Relaxed surfaces of Ba4Pt11In (R3m)

Miller indices refer to the conventional cell with roughly a = 11.2 Å, c = 26.8 Å. A slab's termination, or an adsorbate's site, needn't be the most stable one. Unless it was free, the lattice is the bulk crystal's, which may come from another functional.

A (0001) slab (24 Ba, 6 In and 66 Pt atoms), relaxed in r2SCAN with the first 48 atoms held:
96
Lattice="11.3017 0 0 -5.6508 9.7875 0 0 0 33.1058" pbc="T T F"
Pt 2.826 0.001 13.908
Pt 8.476 0.001 13.908
Pt -1.414 2.447 13.908
Pt 1.414 2.447 13.908
Pt 4.238 2.447 13.904
Pt 7.063 2.447 13.904
Pt 0 4.907 13.907
Pt 5.651 4.894 13.904
Pt -4.238 7.34 13.908
Pt -1.401 7.334 13.907
Pt 1.401 7.334 13.907
Pt 4.238 7.34 13.908
Ba 0 0 15.52
Ba 5.651 0.001 15.484
Ba 2.827 4.893 15.484
Ba 8.475 4.893 15.484
Pt 0 3.259 16.199
Pt 5.651 3.263 16.181
Pt -2.829 8.158 16.199
Pt 2.829 8.158 16.199
Ba 2.826 1.632 16.907
Ba 8.476 1.632 16.907
Ba 0 6.525 16.923
Ba 5.651 6.524 16.907
Pt 0 1.636 18.51
Pt 5.651 1.659 18.49
Pt -1.399 4.062 18.507
Pt 1.399 4.062 18.507
Pt 4.262 4.064 18.49
Pt 7.04 4.064 18.49
Pt -2.832 6.545 18.507
Pt 2.832 6.545 18.507
Pt -4.234 8.969 18.51
Pt -1.434 8.968 18.507
Pt 1.434 8.968 18.507
Pt 4.234 8.969 18.51
Pt 0 0 20.66
In 5.651 0.051 20.692
Ba 2.668 1.54 20.713
Ba 8.634 1.54 20.713
Pt 5.651 3.263 20.738
Pt 0 3.351 20.749
In 2.869 4.868 20.692
In 8.432 4.868 20.692
Ba 0 6.525 20.728
Ba 5.651 6.707 20.713
Pt -2.749 8.112 20.749
Pt 2.749 8.112 20.749
Ba 0 0 7.922
Ba 5.651 0.045 7.92
Ba 2.864 4.871 7.92
Ba 8.438 4.871 7.92
Pt 2.828 0.004 9.523
Pt 8.474 0.004 9.523
Pt 1.418 2.447 9.523
Pt 9.884 2.447 9.523
Pt 0 4.914 9.506
Pt -1.395 7.331 9.506
Pt 1.395 7.331 9.506
Pt 4.24 7.336 9.523
Pt 7.061 7.336 9.523
Pt 4.228 2.441 9.555
Pt 7.074 2.441 9.555
Pt 5.651 4.906 9.555
Ba 5.651 0.179 11.74
Pt 2.765 1.596 11.729
Pt 8.537 1.596 11.729
In 0 3.315 11.691
Pt 5.651 3.263 11.703
Ba 2.98 4.804 11.74
Ba 8.321 4.804 11.74
Pt 0 6.525 11.717
Pt 5.651 6.595 11.729
In -2.78 8.13 11.691
In 2.78 8.13 11.691
Ba 0 0 11.754
Pt 0 1.673 22.85
Pt 5.651 1.665 22.882
Pt -1.399 4.074 22.885
Pt 1.399 4.074 22.885
Pt 4.267 4.061 22.882
Pt 7.034 4.061 22.882
Pt -2.822 6.539 22.885
Pt 2.822 6.539 22.885
Pt -4.202 8.951 22.85
Pt -1.423 8.962 22.885
Pt 1.423 8.962 22.885
Pt 4.202 8.951 22.85
Ba 2.806 1.62 24.792
Ba 8.496 1.62 24.792
Ba 0 6.525 24.834
Ba 5.651 6.548 24.792
Pt 0 0 24.927
Pt -2.823 4.895 24.976
Pt 2.823 4.895 24.976
Pt 0 9.784 24.976

A (0001) slab (24 Ba, 6 In and 66 Pt atoms), relaxed in r2SCAN with the first 60 atoms held:
96
Lattice="11.3017 0 0 -5.6508 9.7875 0 0 0 33.832" pbc="T T F"
In 2.782 1.606 12.411
In 8.52 1.606 12.411
Ba 5.651 3.263 12.447
Ba 0 3.444 12.432
Pt 0 6.525 12.379
In 5.651 6.576 12.411
Ba -2.668 8.065 12.432
Ba 2.668 8.065 12.432
Pt 0 0 12.457
Pt 5.651 0.089 12.468
Pt 2.902 4.849 12.468
Pt 8.399 4.849 12.468
Pt 1.401 0.809 14.633
Pt 4.238 0.815 14.634
Pt 7.063 0.815 14.634
Pt 9.901 0.809 14.633
Pt 2.825 3.263 14.634
Pt 8.477 3.263 14.634
Pt -1.413 5.709 14.63
Pt 1.413 5.709 14.63
Pt 4.237 5.71 14.634
Pt 7.064 5.71 14.634
Pt 0 8.156 14.63
Pt 5.651 8.17 14.633
Ba 0 3.264 16.21
Ba 5.651 3.263 16.246
Ba -2.824 8.156 16.21
Ba 2.824 8.156 16.21
Pt 2.829 1.633 16.925
Pt 8.473 1.633 16.925
Pt 0 6.525 16.907
Pt 5.651 6.521 16.925
Ba 0 0 17.649
Ba 5.651 -0.001 17.633
Ba -2.825 4.894 17.633
Ba 2.825 4.894 17.633
Pt 2.832 0.02 19.233
Pt 8.469 0.02 19.233
Pt 1.434 2.443 19.233
Pt 4.234 2.444 19.236
Pt 7.068 2.444 19.236
Pt 9.868 2.443 19.233
Pt 0 4.921 19.216
Pt 5.651 4.899 19.236
Pt -1.389 7.327 19.216
Pt 1.389 7.327 19.216
Pt 4.252 7.324 19.233
Pt 7.049 7.324 19.233
Ba 5.651 0.182 21.439
In 0 3.313 21.418
Pt 5.651 3.263 21.386
Ba 2.983 4.803 21.439
Ba 8.319 4.803 21.439
In -2.782 8.131 21.418
In 2.782 8.131 21.418
Ba 0 0 21.455
Pt 2.749 1.587 21.475
Pt 8.553 1.587 21.475
Pt 0 6.525 21.464
Pt 5.651 6.614 21.475
Pt 0.013 0.008 8.105
Pt -2.747 4.939 8.144
Ba -0.028 3.25 8.42
Ba -2.85 8.139 8.42
Ba 5.712 3.298 8.511
Ba 2.829 8.159 8.503
Pt 1.426 0.823 10.243
Pt 4.271 0.842 10.244
Pt 7.041 0.803 10.245
Pt 2.864 3.278 10.244
Pt 4.216 5.696 10.245
Pt 9.868 0.778 10.255
Pt 8.445 3.25 10.276
Pt -1.361 5.739 10.259
Pt 1.467 5.71 10.28
Pt 7.037 5.689 10.276
Pt 0.028 8.203 10.28
Pt 5.608 8.157 10.255
Pt 2.859 0.036 23.615
Pt 7.041 2.44 23.607
Pt 9.846 2.418 23.627
Pt 1.46 2.458 23.615
Pt 4.269 2.465 23.601
Pt 0.042 4.948 23.612
Pt 5.634 4.878 23.607
Pt -1.345 7.35 23.612
Pt 4.208 7.333 23.635
Pt 7.017 7.318 23.627
Pt 1.434 7.353 23.629
Pt 2.804 9.765 23.635
Ba 5.648 0.042 25.345
Ba 2.861 4.87 25.345
Ba 0.026 0.015 25.438
Ba 8.467 4.888 25.396
Pt 0 3.266 25.698
Pt -2.823 8.154 25.698

A (01-12) slab (24 Ba, 6 In and 66 Pt atoms), relaxed in r2SCAN with the first 44 atoms held:
96
Lattice="11.1222 0 0 0 11.3017 0 0 0 31.1753" pbc="T T F"
Pt 1.829 0 12.238
Pt 4.649 0 12.313
Pt 1.89 5.651 12.303
Pt 4.652 5.651 12.283
Pt 10.772 1.412 12.92
Pt 10.776 4.25 12.925
Pt 10.776 7.052 12.925
Pt 10.772 9.889 12.92
Pt 8.436 2.822 13.602
Pt 8.436 8.48 13.602
Ba 2.921 2.668 13.683
Ba 2.921 8.634 13.683
Pt 6.088 1.417 14.301
Pt 6.092 4.217 14.3
Pt 6.092 7.085 14.3
Pt 6.088 9.885 14.301
Pt 1.088 0 14.899
Pt 3.868 0 14.899
Pt 1.077 5.651 14.89
In 3.812 5.651 14.877
Ba 8.821 0 15.34
Ba 8.808 5.651 15.349
Ba 10.931 2.824 15.826
Ba 10.931 8.477 15.826
Pt 7.513 2.818 16.262
Pt 4.778 2.902 16.309
Pt 4.778 8.399 16.309
Pt 7.513 8.483 16.262
Pt 2.523 1.413 16.88
Pt 2.52 4.237 16.883
Pt 2.52 7.064 16.883
Pt 2.523 9.889 16.88
Ba 5.632 0 17.425
Pt 0.201 0 17.556
Pt 0.188 5.651 17.569
Ba 5.726 5.651 17.582
Pt 8.983 1.389 18.261
Pt 8.97 4.252 18.273
Pt 8.97 7.049 18.273
Pt 8.983 9.913 18.261
Pt 3.955 2.825 18.864
In 6.728 2.782 18.902
Pt 3.955 8.477 18.864
In 6.728 8.52 18.902
Ba 5.177 2.82 7.858
Ba 5.177 8.482 7.858
Pt 1.716 2.827 8.528
Pt 10.153 2.829 8.519
Pt 1.716 8.475 8.528
Pt 10.153 8.473 8.519
Ba 0.151 0 9.034
Ba 0.167 5.651 8.993
Pt 7.872 1.404 9.096
Pt 7.867 4.249 9.073
Pt 7.867 7.053 9.073
Pt 7.872 9.897 9.096
Pt 5.602 5.651 9.631
Pt 5.607 0 9.658
Pt 3.284 1.372 10.291
Pt 3.287 4.279 10.294
Pt 3.287 7.022 10.294
Pt 3.284 9.929 10.291
In 0.993 2.837 11.025
Pt 9.348 2.827 11.002
In 0.993 8.465 11.025
Pt 9.348 8.475 11.002
Ba 5.96 2.823 11.387
Ba 5.96 8.479 11.387
Ba 8.09 0 11.888
Ba 8.112 5.651 11.859
Ba 0.509 2.814 19.298
Ba 0.509 8.488 19.298
Ba 2.648 0 19.792
Ba 2.633 5.651 19.804
Pt 7.498 0 20.029
Pt 7.527 5.651 20.089
Pt 10.348 5.651 20.184
Pt 10.296 0 20.274
Pt 5.361 1.414 20.922
Pt 5.36 4.205 20.869
Pt 5.36 7.097 20.869
Pt 5.361 9.888 20.922
Pt 3.042 2.845 21.528
Pt 3.042 8.457 21.528
Ba 8.433 2.933 21.932
Ba 8.433 8.369 21.932
Pt 0.769 1.462 22.104
Pt 0.761 4.234 22.097
Pt 0.761 7.068 22.097
Pt 0.769 9.84 22.104
Pt 7.103 0 22.623
Pt 6.9 5.651 22.645
Pt 9.619 5.651 22.697
In 9.774 0 23.033
Ba 3.556 0 23.293
Ba 3.508 5.651 23.313

A (10-14) slab (24 Ba, 6 In and 66 Pt atoms), relaxed in r2SCAN with the first 38 atoms held:
96
Lattice="11.3017 0 0 0 15.8566 0 0 0 26.9477" pbc="T T F"
Pt 0 4.835 11.542
Pt 2.825 8.8 11.545
Pt 8.477 8.8 11.545
In 5.651 4.811 11.597
Pt 1.399 0.269 12.077
Pt 4.262 0.257 12.065
Pt 7.04 0.257 12.065
Pt 9.903 0.269 12.077
Ba 0 13.198 12.173
Ba 5.651 13.19 12.16
Ba 2.668 3.597 12.461
Ba 8.634 3.597 12.461
Pt 2.829 11.443 12.505
Pt 8.473 11.443 12.505
Ba 0 9.695 12.842
Pt 1.413 6.784 12.931
Pt 4.237 6.787 12.935
Pt 7.064 6.787 12.935
Pt 9.889 6.784 12.931
Ba 5.651 9.716 12.871
Pt 0 2.127 13.519
Pt 5.651 2.194 13.46
Pt 2.832 14.081 13.488
Pt 8.469 14.081 13.488
In 2.869 0.846 14.334
In 8.432 0.846 14.334
Pt 0 4.771 14.321
Pt 5.651 4.762 14.332
Ba 2.825 9.162 14.94
Ba 8.477 9.162 14.94
Pt 1.434 12.088 14.864
Pt 4.234 12.088 14.868
Pt 7.068 12.088 14.868
Pt 9.868 12.088 14.864
Pt 0 7.407 15.269
Pt 5.651 7.42 15.281
Ba 0 15.36 15.305
Ba 5.651 15.202 15.395
In 2.815 10.014 7.94
In 8.486 10.014 7.94
Pt 5.651 10.314 8.046
Pt 0 10.275 8.076
Ba 2.78 1.447 9.033
Ba 8.522 1.447 9.033
Pt 0 12.839 9.071
Pt 5.651 12.851 9.078
Ba 5.651 7.537 9.43
Pt 1.516 4.212 9.517
Pt 4.23 4.23 9.478
Pt 7.072 4.23 9.478
Pt 9.785 4.212 9.517
Ba 0 7.399 9.587
Ba 2.823 13.681 9.823
Ba 8.479 13.681 9.823
Pt 0 15.402 9.827
Pt 5.651 15.396 9.801
Pt 1.451 10.759 10.244
Pt 4.201 10.753 10.228
Pt 7.1 10.753 10.228
Pt 9.851 10.759 10.244
Pt 0 2.206 10.704
Pt 5.651 2.152 10.661
Pt 2.902 6.209 10.682
Pt 8.4 6.209 10.682
Ba 2.819 5.647 15.588
Ba 8.483 5.647 15.588
Pt 1.382 2.72 15.745
Pt 4.288 2.715 15.745
Pt 7.013 2.715 15.745
Pt 9.919 2.72 15.745
Pt 5.651 10.08 16.248
Pt 2.778 14.047 16.152
Pt 8.524 14.047 16.152
Pt 0 10.089 16.32
Pt 2.827 0.788 17.122
Pt 8.474 0.788 17.122
Pt 5.651 12.617 17.161
In 0 12.597 17.254
Pt 1.429 8.106 17.498
Pt 4.223 8.111 17.509
Pt 7.079 8.111 17.509
Pt 9.873 8.106 17.498
Pt 2.826 3.454 17.938
Pt 8.476 3.454 17.938
Ba 0 5.28 18.024
Ba 5.651 5.265 18.009
Ba 3.115 11.234 18.176
Ba 8.186 11.234 18.176
Pt 1.385 14.647 18.305
Pt 4.281 14.623 18.25
Pt 7.02 14.623 18.25
Pt 9.917 14.647 18.305
Pt 2.833 6.061 18.613
Pt 8.469 6.061 18.613
Ba 5.651 1.516 18.777
Ba 0 1.555 18.754

A (10-11) slab (24 Ba, 6 In and 66 Pt atoms), relaxed in r2SCAN with the first 48 atoms held:
96
Lattice="11.1222 0 0 -5.3802 9.7343 0 0 0 32.7978" pbc="T T F"
Pt -0.35 1.848 12.515
Pt 1.088 4.279 12.514
Pt 3.868 4.279 12.514
Pt 2.523 6.712 12.514
Pt 3.955 9.147 12.515
In -4.395 9.153 12.573
Ba -2.301 4.638 12.77
Ba 0.569 9.504 12.77
Pt 6.088 2.969 13.32
Pt -2.139 7.823 13.335
Ba 2.921 1.74 13.98
Ba 5.632 6.336 13.98
Pt 8.436 1.584 14.059
Pt 0.201 6.442 14.056
Pt 10.776 0.204 14.828
Pt 2.523 5.072 14.814
Ba -0.191 3.394 15.352
Ba 2.679 8.26 15.352
Pt 6.092 1.343 15.6
Pt 7.513 3.753 15.6
Pt -2.139 6.21 15.596
Pt -3.49 8.619 15.608
Pt -0.728 8.603 15.596
Pt 4.778 3.742 15.695
Pt 1.077 0.991 17.11
In 3.812 0.981 17.102
Pt 2.52 3.434 17.116
Pt 3.955 5.867 17.116
In 6.728 5.924 17.102
Pt 5.395 8.312 17.11
Ba 8.808 1.365 17.376
Ba 0.569 6.225 17.37
Pt -2.152 4.558 17.935
Pt 0.712 9.413 17.935
Pt 0.188 3.173 18.665
Ba 5.726 3.183 18.672
Pt 3.056 8.034 18.665
Ba -2.459 8.011 18.838
Pt 2.52 1.793 19.418
Pt 5.392 6.661 19.418
Ba 10.931 0.113 19.955
Ba 2.65 4.997 19.966
Pt 7.513 0.464 20.213
Pt 4.778 0.551 20.172
Pt 8.97 2.934 20.213
Pt -0.732 5.347 20.215
Pt 7.571 5.286 20.172
Pt 0.708 7.788 20.215
In 1.021 2.746 7.666
In 3.833 7.513 7.666
Ba 6.059 2.987 7.864
Ba -2.178 7.846 7.854
Pt 8.041 0.219 8.11
Pt 9.44 2.591 8.11
Pt -0.219 5.114 8.129
Pt 1.16 7.452 8.129
Pt 3.163 1.43 8.768
Pt 6.02 6.274 8.768
Pt 5.537 0.017 9.405
Ba 11.061 0.036 9.437
Pt 8.406 4.88 9.405
Ba 2.875 4.865 9.652
Pt -0.375 3.494 10.323
Pt 2.503 8.372 10.323
Ba 7.983 1.852 10.805
Ba -0.239 6.702 10.817
Pt -3.584 7.045 10.94
Pt -2.158 9.463 10.94
Pt 1.826 2.097 11
Pt 4.664 2.188 10.959
Pt 6.083 4.594 10.959
Pt 4.79 7.122 11
Pt -1.516 7.455 21.693
Pt 2.55 0.191 21.769
Pt 3.917 2.578 21.76
In 6.738 2.586 21.785
Pt 5.38 5.059 21.76
Pt 6.809 7.41 21.769
Ba 0.627 2.928 21.913
Ba 3.483 7.77 21.913
Pt 9.07 1.211 22.334
Pt 0.702 6.147 22.382
Pt 3.104 4.73 23.282
Pt -5.088 9.562 23.285
Ba -2.386 4.858 23.413
Ba 0.336 9.472 23.413
Pt 5.381 3.386 23.942
Pt -2.784 8.203 23.927
Pt 7.567 2.097 24.435
Pt -0.74 2.062 24.532
Pt 3.58 9.385 24.532
Pt 0.697 4.525 24.564
Pt 2.119 6.935 24.564
Pt -0.666 6.953 24.787
Ba 2.532 1.753 24.923
Ba 5.432 6.67 24.923
